Relaxed structures: C2/m Ni3Sn4(001) on F-43m InSb(110)

5 cells of Ni3Sn4(001) on 4 of InSb(110), with [1-10] along [001]; the film is strained by +2.1% and −3.7% in the plane and +1.4% along its normal. The learned potential PET-MAD placed the film on the substrate, for up to three pairs of terminations. DFT then relaxed up to 6 Å on each side of the interface, with the rest of the substrate held and the rest of the film rigid, and the same atoms of each slab alone.

The interface (40 In, 45 Ni, 40 Sb and 60 Sn atoms), relaxed in r2SCAN+rVV10:
185
Lattice="0 6.5275 0 -18.4626 0 0 0 0 50.4" pbc="T T F"
Sb -13.847 5.098 6.87
Sb -9.231 5.098 6.87
Sb -4.616 5.098 6.87
Sb 0 5.098 6.87
In -16.158 3.734 7.687
In -11.542 3.734 7.687
In -6.927 3.734 7.687
In -2.311 3.734 7.687
In -18.456 6.472 9.371
In -13.841 6.472 9.371
In -9.225 6.472 9.371
In -4.609 6.472 9.371
Sb -16.149 1.583 9.465
Sb -11.533 1.583 9.465
Sb -6.917 1.583 9.465
Sb -2.302 1.583 9.465
In -16.155 3.264 11.739
In -11.539 3.264 11.739
In -6.923 3.264 11.739
In -2.308 3.264 11.739
Sb -13.847 4.896 11.739
Sb -9.231 4.896 11.739
Sb -4.616 4.896 11.739
Sb 0 4.896 11.739
In -13.847 0 14.047
In -9.231 0 14.047
In -4.616 0 14.047
In 0 0 14.047
Sb -16.155 1.632 14.047
Sb -11.539 1.632 14.047
Sb -6.923 1.632 14.047
Sb -2.308 1.632 14.047
In -16.155 3.264 16.355
In -11.539 3.264 16.355
In -6.923 3.264 16.355
In -2.308 3.264 16.355
Sb -13.847 4.896 16.355
Sb -9.231 4.896 16.355
Sb -4.616 4.896 16.355
Sb 0 4.896 16.355
In -13.847 0 18.663
In -9.231 0 18.663
In -4.616 0 18.663
In 0 0 18.663
Sb -16.155 1.632 18.663
Sb -11.539 1.632 18.663
Sb -6.923 1.632 18.663
Sb -2.308 1.632 18.663
In -16.155 3.264 20.971
In -11.539 3.264 20.971
In -6.923 3.264 20.971
In -2.308 3.264 20.971
Sb -13.847 4.896 20.971
Sb -9.231 4.896 20.971
Sb -4.616 4.896 20.971
Sb 0 4.896 20.971
In -13.847 0 23.279
In -9.231 0 23.279
In -4.616 0 23.279
In 0 0 23.279
Sb -16.155 1.632 23.279
Sb -11.539 1.632 23.279
Sb -6.923 1.632 23.279
Sb -2.308 1.632 23.279
In -2.189 3.327 25.53
In -6.942 3.382 25.458
Sb -9.386 4.763 25.456
In -16.189 3.315 25.577
Sb -13.827 4.897 25.574
Sb -4.562 4.857 25.582
Sb -18.436 5.026 25.633
In -11.65 3.088 25.698
Sb -6.959 1.471 27.519
In -13.942 0.122 27.79
Sb -2.238 1.612 27.787
Sb -16.228 1.76 27.942
In -8.678 5.768 27.919
In -4.557 6.427 27.916
In -18.386 6.271 28.227
Sb -11.697 1.974 28.37
Sn -18.225 3.806 29.993
Sn -14.491 4.89 30.039
Ni -1.019 1.358 30.167
Ni -12.121 3.809 30.19
Sn -10.822 6.197 30.166
Sn -7.152 1.14 30.314
Sn -3.421 2.397 30.277
Ni -15.909 2.715 30.263
Ni -4.78 0.123 30.427
Ni -8.437 5.363 30.357
Sn -9.674 3.122 30.83
Sn -6.086 4.45 30.78
Sn -2.433 5.726 30.84
Sn -13.6 1.74 30.899
Sn -17.13 0.519 30.95
Ni -12.805 5.999 31.748
Ni -9.135 0.872 31.846
Ni -5.401 2.223 31.825
Ni -1.683 3.507 31.767
Ni -16.442 4.779 31.753
Sn -1.033 1.238 32.748
Sn -15.836 2.554 32.83
Sn -12.1 3.765 32.756
Sn -8.418 5.136 32.848
Sn -4.733 6.446 32.884
Sn -18.443 4.623 33.338
Sn -11.125 0.678 33.378
Sn -7.394 2.02 33.423
Sn -3.656 3.344 33.418
Sn -14.764 5.895 33.366
Ni -6.06 4.261 33.542
Ni -17.149 0.359 33.583
Ni -13.482 1.666 33.575
Ni -9.776 2.949 33.559
Ni -2.356 5.613 33.553
Ni -0.675 0.131 35.199
Ni -15.445 1.437 35.199
Ni -11.752 2.742 35.199
Ni -8.06 4.048 35.199
Ni -4.367 5.353 35.199
Sn -3.062 1.142 35.298
Sn -17.832 2.447 35.298
Sn -14.139 3.753 35.298
Sn -10.447 5.058 35.298
Sn -6.754 6.364 35.298
Sn -13.101 0.575 35.963
Sn -9.409 1.881 35.963
Sn -5.716 3.186 35.963
Sn -2.024 4.492 35.963
Sn -16.794 5.797 35.963
Ni -5.03 0.924 36.906
Ni -1.338 2.23 36.906
Ni -16.108 3.535 36.906
Ni -12.415 4.841 36.906
Ni -8.723 6.146 36.906
Sn -15.425 1.273 37.851
Sn -11.732 2.578 37.851
Sn -8.04 3.884 37.851
Sn -4.347 5.189 37.851
Sn -0.654 6.495 37.851
Sn -7 0.704 38.516
Sn -3.307 2.009 38.516
Sn -18.077 3.315 38.516
Sn -14.385 4.62 38.516
Sn -10.692 5.926 38.516
Ni -13.081 0.41 38.612
Ni -9.389 1.716 38.612
Ni -5.696 3.021 38.612
Ni -2.003 4.327 38.612
Ni -16.774 5.632 38.612
Ni -15.063 0.164 40.26
Ni -11.371 1.47 40.26
Ni -7.678 2.775 40.26
Ni -3.986 4.081 40.26
Ni -0.293 5.386 40.26
Sn -17.441 1.134 40.429
Sn -13.748 2.44 40.429
Sn -10.056 3.745 40.429
Sn -6.363 5.051 40.429
Sn -2.671 6.356 40.429
Sn -9.027 0.613 40.976
Sn -5.335 1.919 40.976
Sn -1.642 3.224 40.976
Sn -16.412 4.529 40.976
Sn -12.72 5.835 40.976
Ni -0.956 0.946 42.007
Ni -15.726 2.252 42.007
Ni -12.033 3.557 42.007
Ni -8.341 4.862 42.007
Ni -4.648 6.168 42.007
Sn -15.088 0.033 43.045
Sn -11.395 1.339 43.045
Sn -7.702 2.644 43.045
Sn -4.01 3.95 43.045
Sn -0.317 5.255 43.045
Ni -9.03 0.447 43.436
Ni -5.337 1.752 43.436
Ni -1.645 3.058 43.436
Ni -16.415 4.363 43.436
Ni -12.722 5.669 43.436
Sn -2.972 0.868 43.555
Sn -17.742 2.174 43.555
Sn -14.05 3.479 43.555
Sn -10.357 4.785 43.555
Sn -6.665 6.09 43.555

The strained slab of C2/m Ni3Sn4(001) alone (45 Ni and 60 Sn atoms), relaxed in r2SCAN+rVV10:
105
Lattice="0 6.5275 0 -18.4626 0 0 0 0 26.88" pbc="T T F"
Sn -7.097 1.008 6.767
Sn -3.404 2.314 6.767
Sn -18.174 3.619 6.767
Sn -14.482 4.926 6.767
Sn -10.789 6.229 6.767
Ni -4.728 0.104 6.919
Ni -1.035 1.409 6.919
Ni -15.805 2.715 6.919
Ni -12.114 4.02 6.919
Ni -8.42 5.326 6.919
Sn -17.126 0.505 7.331
Sn -13.434 1.81 7.331
Sn -9.742 3.116 7.331
Sn -6.049 4.421 7.331
Sn -2.356 5.727 7.331
Ni -9.094 0.882 8.347
Ni -5.401 2.187 8.347
Ni -1.709 3.493 8.347
Ni -16.479 4.799 8.347
Ni -12.786 6.104 8.347
Sn -1.025 1.228 9.37
Sn -15.795 2.534 9.37
Sn -12.103 3.839 9.37
Sn -8.41 5.145 9.37
Sn -4.718 6.45 9.37
Sn -11.074 0.702 9.912
Sn -7.382 2.007 9.912
Sn -3.689 3.312 9.912
Sn -18.459 4.618 9.912
Sn -14.767 5.923 9.912
Ni -17.143 0.363 10.072
Ni -13.451 1.668 10.072
Ni -9.758 2.974 10.072
Ni -6.066 4.279 10.072
Ni -2.373 5.585 10.072
Ni -0.669 0.132 11.732
Ni -15.439 1.437 11.732
Ni -11.746 2.743 11.732
Ni -8.054 4.048 11.732
Ni -4.361 5.354 11.732
Sn -3.056 1.142 11.831
Sn -17.826 2.448 11.831
Sn -14.133 3.753 11.831
Sn -10.441 5.059 11.831
Sn -6.748 6.364 11.831
Sn -13.095 0.576 12.496
Sn -9.403 1.881 12.496
Sn -5.71 3.187 12.496
Sn -2.018 4.492 12.496
Sn -16.788 5.798 12.496
Ni -5.024 0.924 13.439
Ni -1.332 2.23 13.439
Ni -16.102 3.535 13.439
Ni -12.409 4.841 13.439
Ni -8.717 6.146 13.439
Sn -15.419 1.273 14.384
Sn -11.726 2.578 14.384
Sn -8.034 3.884 14.384
Sn -4.341 5.189 14.384
Sn -0.648 6.495 14.384
Sn -6.994 0.704 15.048
Sn -3.301 2.01 15.048
Sn -18.071 3.315 15.048
Sn -14.379 4.621 15.048
Sn -10.686 5.926 15.048
Ni -13.075 0.41 15.145
Ni -9.383 1.716 15.145
Ni -5.69 3.021 15.145
Ni -1.998 4.327 15.145
Ni -16.768 5.632 15.145
Ni -15.057 0.164 16.793
Ni -11.365 1.47 16.793
Ni -7.672 2.775 16.793
Ni -3.98 4.081 16.793
Ni -0.287 5.386 16.793
Sn -17.435 1.135 16.962
Sn -13.742 2.44 16.962
Sn -10.05 3.746 16.962
Sn -6.357 5.051 16.962
Sn -2.665 6.357 16.962
Sn -9.021 0.613 17.509
Sn -5.329 1.919 17.509
Sn -1.636 3.224 17.509
Sn -16.406 4.53 17.509
Sn -12.714 5.835 17.509
Ni -0.95 0.946 18.54
Ni -15.72 2.252 18.54
Ni -12.027 3.557 18.54
Ni -8.335 4.863 18.54
Ni -4.642 6.168 18.54
Sn -15.082 0.034 19.577
Sn -11.389 1.339 19.577
Sn -7.696 2.645 19.577
Sn -4.004 3.95 19.577
Sn -0.311 5.256 19.577
Ni -9.024 0.447 19.968
Ni -5.331 1.753 19.968
Ni -1.639 3.058 19.968
Ni -16.409 4.364 19.968
Ni -12.716 5.669 19.968
Sn -2.966 0.869 20.088
Sn -17.736 2.174 20.088
Sn -14.044 3.48 20.088
Sn -10.351 4.785 20.088
Sn -6.659 6.091 20.088
